Relaxed surfaces of BeGeSb2 (I-42d)

Miller indices refer to the conventional cell with roughly a = 5.9 Å, c = 11.9 Å. A slab's termination, or an adsorbate's site, needn't be the most stable one. Unless it was free, the lattice is the bulk crystal's, which may come from another functional.

A (110) slab (6 Be, 6 Ge and 12 Sb atoms), relaxed in r2SCAN+rVV10:
24
Lattice="7.1878 0 0 -2.4252 6.7663 0 0 0 24.8707" pbc="T T F"
Sb 3.56 2.692 7.005
Sb -1.33 5.886 7.05
Ge 3.372 0.251 7.713
Be 5.688 3.545 7.767
Sb 0.146 2.597 9.23
Be 2.5 3.258 9.226
Ge -2.372 6.721 9.338
Sb 2.378 5.707 9.443
Sb 3.605 2.381 11.228
Ge -1.118 3.327 11.443
Be 1.223 6.706 11.402
Sb -1.094 5.972 11.534
Sb 2.5 5.972 13.337
Ge 2.476 3.327 13.428
Be -2.371 6.706 13.469
Sb 0.011 2.381 13.642
Sb -1.216 5.707 15.427
Ge 1.222 6.721 15.533
Sb 3.74 2.597 15.64
Be -1.094 3.258 15.644
Be 2.094 3.545 17.104
Ge 6.966 0.251 17.158
Sb 2.263 5.886 17.821
Sb -0.034 2.692 17.866

A (001) slab (12 Be, 12 Ge and 24 Sb atoms), relaxed in r2SCAN+rVV10:
48
Lattice="5.8508 0 0 0 11.7017 0 0 0 31.9132" pbc="T T F"
Sb 5.138 7.38 7.123
Sb 1.331 5.47 7.904
Ge 5.799 3.166 8.305
Be 3.529 6.259 8.646
Ge 0.447 9.231 8.726
Be 2.056 10.953 9.063
Sb 1.499 1.506 9.893
Sb 4.186 10.168 10.038
Sb 4.212 4.401 10.064
Sb 1.596 7.332 10.223
Ge 5.719 0.095 11.475
Be 2.855 2.893 11.454
Ge 5.775 5.831 11.636
Be 3.039 8.767 11.654
Sb 1.382 10.091 12.934
Sb 4.32 1.689 13.008
Sb 1.438 4.182 13.008
Sb 4.389 7.481 13.142
Ge 2.89 11.698 14.439
Be 5.811 2.92 14.487
Ge 2.878 5.827 14.517
Be 0.005 8.808 14.518
Sb 1.259 1.445 15.934
Sb 4.544 4.388 15.957
Sb 1.259 7.331 15.979
Sb 4.511 10.239 15.957
Ge 2.878 2.949 17.396
Be 5.811 5.857 17.426
Be 0.005 11.67 17.395
Ge 2.89 8.78 17.474
Sb 4.389 1.296 18.772
Sb 1.438 4.594 18.905
Sb 4.32 7.087 18.905
Sb 1.382 10.386 18.98
Be 3.039 0.009 20.259
Ge 5.775 2.945 20.277
Ge 5.719 8.681 20.439
Be 2.855 5.884 20.46
Sb 1.596 1.444 21.69
Sb 4.212 4.375 21.849
Sb 4.186 10.309 21.875
Sb 1.499 7.271 22.02
Be 2.056 9.525 22.85
Ge 0.447 11.246 23.188
Be 3.529 2.517 23.267
Ge 5.799 5.61 23.608
Sb 1.331 3.307 24.009
Sb 5.138 1.396 24.79

A (211) slab (14 Be, 14 Ge and 28 Sb atoms), relaxed in r2SCAN+rVV10 with the first 19 atoms held:
56
Lattice="7.1878 0 0 0.0439 10.9602 0 0 0 31.9922" pbc="T T F"
Sb 6.079 1.527 13.053
Be 0.044 7.837 13.525
Sb 4.911 8.48 13.921
Ge 6.019 3.923 14.164
Sb 3.555 4.753 14.636
Ge 4.806 0.01 14.802
Sb 2.343 0.933 15.045
Be 3.638 7.056 15.441
Sb 1.317 7.792 15.607
Be 2.425 3.142 16.079
Sb 0.104 3.785 16.475
Ge 1.256 10.189 16.718
Sb 5.937 0.059 17.19
Ge 0.044 6.275 17.356
Sb 4.768 7.199 17.599
Be 6.019 2.362 17.995
Sb 3.698 3.098 18.161
Be 4.85 9.408 18.633
Sb 2.529 10.051 19.029
Sb 2.284 3.939 7.441
Sb 1.183 10.883 7.804
Ge 4.178 2.274 7.987
Be 3.478 0.109 8.294
Sb 7.092 6.925 8.462
Be 2.039 5.94 8.828
Ge 1.119 2.228 9.082
Sb 5.938 3.25 9.589
Ge 0.187 9.247 9.633
Sb 4.928 10.255 10.023
Be 6.096 5.58 10.252
Sb 3.74 6.218 10.497
Be 4.764 1.566 10.995
Sb 2.433 2.174 11.403
Ge 3.638 8.606 11.619
Sb 1.181 9.432 12.078
Ge 2.429 4.686 12.237
Sb 7.15 5.634 12.472
Be 1.198 0.754 12.906
Ge 3.656 5.499 19.288
Sb 1.171 6.285 19.765
Ge 2.391 1.583 19.9
Sb 7.116 2.494 20.223
Be 1.274 8.607 20.509
Sb 6.167 9.384 20.62
Be 0.117 4.685 21.301
Sb 4.967 5.339 21.63
Ge 6.007 0.723 21.898
Sb 3.502 1.658 22.319
Ge 5.013 7.873 22.399
Sb 2.562 8.746 22.643
Be 3.233 4.067 22.704
Be 2.021 0.004 23.302
Sb 1.071 4.488 23.652
Ge 1.064 7.044 23.84
Sb 7.038 0.275 24.312
Sb 6.236 8.466 24.714

A (116) slab (18 Be, 18 Ge and 36 Sb atoms), relaxed in r2SCAN+rVV10 with the first 24 atoms held:
72
Lattice="8.2743 0 0 0 13.7329 0 0 0 28.9415" pbc="T T F"
Be 0 5.031 12.452
Ge 4.137 5.031 12.452
Be 2.069 11.898 12.452
Ge 6.206 11.898 12.452
Sb 6.082 0.775 12.842
Sb 4.261 7.642 12.842
Sb 2.192 0.551 12.948
Sb 8.15 7.418 12.948
Ge 0 1.292 14.223
Be 4.137 1.292 14.223
Ge 2.069 8.159 14.223
Be 6.206 8.159 14.223
Sb 0.124 3.903 14.613
Sb 1.945 10.769 14.613
Sb 4.013 3.679 14.719
Sb 6.33 10.545 14.719
Be 2.069 4.42 15.994
Ge 6.206 4.42 15.994
Be 0 11.286 15.994
Ge 4.137 11.286 15.994
Sb 4.261 0.164 16.383
Sb 6.082 7.03 16.383
Sb 2.192 6.806 16.489
Sb 8.15 13.673 16.489
Sb 4.02 5.276 7.276
Sb 6.323 12.142 7.276
Sb 0.047 5.35 7.362
Sb 2.021 12.217 7.362
Ge 1.028 3.031 7.738
Ge 1.04 9.898 7.738
Be 3.315 3.082 7.811
Be 7.028 9.949 7.811
Be 2.114 5.583 8.824
Ge 6.12 5.626 8.807
Be 8.229 12.45 8.824
Ge 4.223 12.492 8.807
Sb 8.181 1.202 9.346
Sb 4.249 1.4 9.305
Sb 2.162 8.069 9.346
Sb 6.094 8.267 9.305
Ge 2.07 1.909 10.721
Be 6.218 1.931 10.655
Be 4.125 8.798 10.655
Ge 8.273 8.775 10.721
Sb 6.335 4.332 11.135
Sb 1.947 4.545 11.068
Sb 4.008 11.199 11.135
Sb 0.122 11.411 11.068
Ge 2.078 0.678 17.743
Ge 8.265 7.544 17.743
Be 6.2 0.696 17.761
Be 4.143 7.563 17.761
Sb 1.949 3.289 18.112
Sb 0.119 10.156 18.112
Sb 6.309 3.075 18.325
Sb 4.034 9.941 18.325
Be 0.075 3.666 19.561
Ge 4.064 3.777 19.622
Be 1.993 10.532 19.561
Ge 6.278 10.643 19.622
Sb 8.15 6.061 19.997
Sb 4.251 6.459 19.981
Sb 2.193 12.928 19.997
Sb 6.092 13.326 19.981
Be 4.013 0.468 20.89
Be 6.33 7.335 20.89
Ge 0.11 0.42 20.958
Ge 1.959 7.286 20.958
Sb 3.562 2.586 21.947
Sb 0.671 2.741 21.857
Sb 6.781 9.452 21.947
Sb 1.398 9.607 21.857

A (114) slab (16 Be, 16 Ge and 32 Sb atoms), relaxed in r2SCAN+rVV10 with the first 24 atoms held:
64
Lattice="8.2743 0 0 4.1372 10.1495 0 0 0 32.3928" pbc="T T F"
Sb 8.398 6.073 13.13
Be 4.137 3.435 13.202
Ge 8.274 3.435 13.202
Sb 4.013 5.871 13.273
Sb 6.082 9.462 14.328
Ge 6.206 6.823 14.399
Be 10.343 6.823 14.399
Sb 10.467 9.26 14.471
Sb 4.261 2.701 15.526
Ge 4.137 0.062 15.597
Be 8.274 0.062 15.597
Sb 8.15 2.499 15.669
Sb 10.219 6.089 16.724
Ge 2.069 3.451 16.795
Be 6.206 3.451 16.795
Sb 6.33 5.887 16.867
Sb 4.261 9.477 17.922
Ge 4.137 6.839 17.993
Be 8.274 6.839 17.993
Sb 8.15 9.275 18.065
Sb 6.082 2.716 19.119
Be 2.069 0.078 19.191
Ge 6.206 0.078 19.191
Sb 2.192 2.514 19.263
Sb 6.46 9.772 6.916
Sb 10.693 10.065 6.961
Ge 5.396 7.617 7.775
Be 11.462 7.959 7.98
Sb 4.307 2.862 8.094
Ge 4.386 0.246 8.441
Be 4.457 9.887 8.485
Sb 8.092 2.094 8.825
Ge 2.108 3.524 9.345
Sb 10.294 6.254 9.434
Be 6.158 3.471 9.569
Sb 6.41 5.98 9.624
Be 8.351 6.888 10.797
Sb 8.229 9.318 10.844
Ge 4.192 6.734 10.868
Sb 4.338 9.37 10.854
Sb 2.156 2.576 11.929
Sb 6.077 2.731 11.926
Be 2.167 0.124 12.004
Ge 6.245 0.087 12.017
Sb 8.432 6.07 20.3
Ge 8.276 3.432 20.416
Be 4.13 3.454 20.391
Sb 4.001 5.891 20.453
Ge 6.223 6.859 21.498
Sb 6.076 9.49 21.464
Be 10.347 6.882 21.576
Sb 10.451 9.313 21.714
Sb 4.054 2.723 22.732
Be 0.06 0.07 22.81
Ge 4.061 0.078 22.825
Sb 8.28 2.543 22.923
Be 6.158 3.517 23.442
Sb 10.191 6.094 23.927
Sb 6.311 5.848 24
Ge 2.081 3.381 24.485
Ge 4.176 7.227 24.62
Be 8.168 7.231 24.634
Sb 4.808 9.615 25.236
Sb 7.698 9.479 25.334

A (110) slab (10 Be, 10 Ge and 20 Sb atoms), relaxed in r2SCAN+rVV10 with the first 16 atoms held:
40
Lattice="7.1878 0 0 -2.4252 6.7663 0 0 0 33.1451" pbc="T T F"
Sb 2.442 6.022 13.346
Be 0 0 13.47
Ge 2.381 3.383 13.47
Sb -0.082 2.436 13.594
Sb -1.295 5.819 15.414
Ge 3.594 0 15.538
Be -1.213 3.383 15.538
Sb 3.654 2.639 15.662
Sb 0.06 2.639 17.483
Ge 0 0 17.607
Be 2.381 3.383 17.607
Sb 2.299 5.819 17.731
Sb 3.512 2.436 19.551
Be 3.594 0 19.675
Ge -1.213 3.383 19.675
Sb -1.152 6.022 19.799
Sb 3.474 2.757 7.026
Sb -1.409 5.952 7.047
Ge 3.295 0.31 7.718
Be 5.609 3.612 7.76
Sb 0.066 2.662 9.215
Ge 7.166 0.022 9.336
Be 2.417 3.32 9.251
Sb 2.305 5.772 9.452
Sb 3.515 2.444 11.259
Be 3.58 -0.001 11.415
Ge -1.21 3.4 11.414
Sb -1.165 6.038 11.527
Sb 2.429 6.038 21.618
Be 7.174 -0.001 21.73
Ge 2.384 3.4 21.732
Sb -0.079 2.444 21.886
Sb -1.289 5.772 23.693
Ge 3.572 0.022 23.809
Sb 3.66 2.662 23.93
Be -1.177 3.32 23.894
Ge 6.889 0.31 25.427
Be 2.015 3.612 25.385
Sb -0.119 2.757 26.119
Sb 2.185 5.952 26.098

A (211) slab (28 Be, 28 Ge and 56 Sb atoms), relaxed in r2SCAN+rVV10 with the first 38 atoms held:
112
Lattice="10.9603 0 0 -0.0576 14.3754 0 0 0 32.1585" pbc="T T F"
Be 5.48 1.191 13.053
Be 5.451 8.378 13.053
Sb 6.207 3.515 13.219
Sb 6.178 10.702 13.219
Be 1.562 2.388 13.691
Be 1.533 9.575 13.691
Sb 2.195 4.711 14.087
Sb 2.166 11.899 14.087
Ge 8.603 3.584 14.33
Ge 8.575 10.772 14.33
Sb 9.424 6.051 14.802
Sb 9.395 13.239 14.802
Ge 4.685 4.781 14.968
Ge 4.656 11.969 14.968
Sb 5.628 0.061 15.211
Sb 5.599 7.249 15.211
Be 0.766 5.978 15.607
Be 0.738 13.166 15.607
Sb 1.522 1.114 15.773
Sb 1.493 8.302 15.773
Be 7.808 7.175 16.245
Be 7.779 14.363 16.245
Sb 8.47 2.311 16.641
Sb 8.442 9.499 16.641
Ge 3.919 1.184 16.884
Ge 3.89 8.372 16.884
Sb 4.739 3.651 17.356
Sb 4.71 10.839 17.356
Ge 0 2.381 17.523
Ge -0.029 9.569 17.523
Sb 0.914 4.849 17.765
Sb 0.885 12.036 17.765
Be 7.042 3.578 18.161
Be 7.013 10.766 18.161
Sb 7.769 5.902 18.327
Sb 7.74 13.09 18.327
Be 3.123 4.775 18.8
Be 3.095 11.963 18.8
Sb 1.323 12.32 7.223
Sb 8.602 7.378 7.471
Ge 6.628 12.194 7.748
Sb 8.516 14.023 7.749
Sb 4.477 1.018 7.891
Sb 4.648 8.497 7.973
Ge 7.003 5.454 8.141
Be 3.337 13.183 8.281
Be 4.841 6.154 8.443
Be -0.04 14.014 8.399
Be 10.621 7.676 8.786
Sb 0.748 9.908 8.833
Ge 6.853 1.069 9.149
Sb 0.543 1.877 9.161
Ge 6.966 8.479 9.253
Sb 7.831 3.518 9.644
Sb 7.923 10.916 9.628
Ge 3.07 2.184 9.787
Ge 3.129 9.524 9.885
Sb 3.944 4.706 10.123
Sb 4.071 11.971 10.197
Be 10.166 3.532 10.37
Sb 10.898 5.952 10.54
Be 10.182 10.802 10.505
Sb 10.877 13.156 10.732
Be 6.224 4.745 11.113
Be 6.305 11.991 11.167
Sb 6.842 7.098 11.527
Sb 6.823 14.311 11.557
Ge 2.298 5.966 11.76
Ge 2.345 13.182 11.805
Sb 3.191 1.262 12.275
Sb 3.144 8.417 12.263
Ge 9.37 0.052 12.43
Ge 9.343 7.156 12.374
Sb 10.324 2.5 12.64
Sb 10.28 9.651 12.646
Sb 3.745 7.075 19.186
Sb 3.709 14.305 19.22
Ge 10.134 13.168 19.425
Ge 10.181 5.974 19.456
Sb 0.014 1.26 19.932
Sb 0.04 8.45 19.927
Ge 6.283 0.021 20.057
Ge 6.229 7.176 20.056
Sb 7.134 9.642 20.245
Sb 7.196 2.481 20.369
Be 2.375 8.354 20.702
Be 2.298 1.123 20.804
Sb 3.019 3.511 20.839
Sb 3.105 10.649 20.881
Be 9.274 9.516 21.278
Be 9.399 2.362 21.47
Sb 9.958 11.818 21.681
Sb 10.121 4.703 21.818
Ge 5.369 3.512 21.995
Ge 5.534 10.707 22.051
Sb 6.255 5.985 22.453
Sb 6.293 13.255 22.454
Ge 1.701 4.932 22.667
Be 8.632 6.3 22.822
Ge 1.377 11.382 22.777
Be 8.696 13.535 22.807
Sb 2.318 13.926 22.945
Sb 2.39 7.541 23.014
Be 4.6 0.26 23.413
Be 4.826 7.664 23.458
Sb 9.059 8.531 23.489
Sb 9.184 1.32 23.755
Ge 0.777 1.331 23.869
Sb 6.285 9.454 24.291
Sb 4.932 2.443 24.385
Ge 0.731 9.325 24.498
Sb 2.192 3.333 24.793
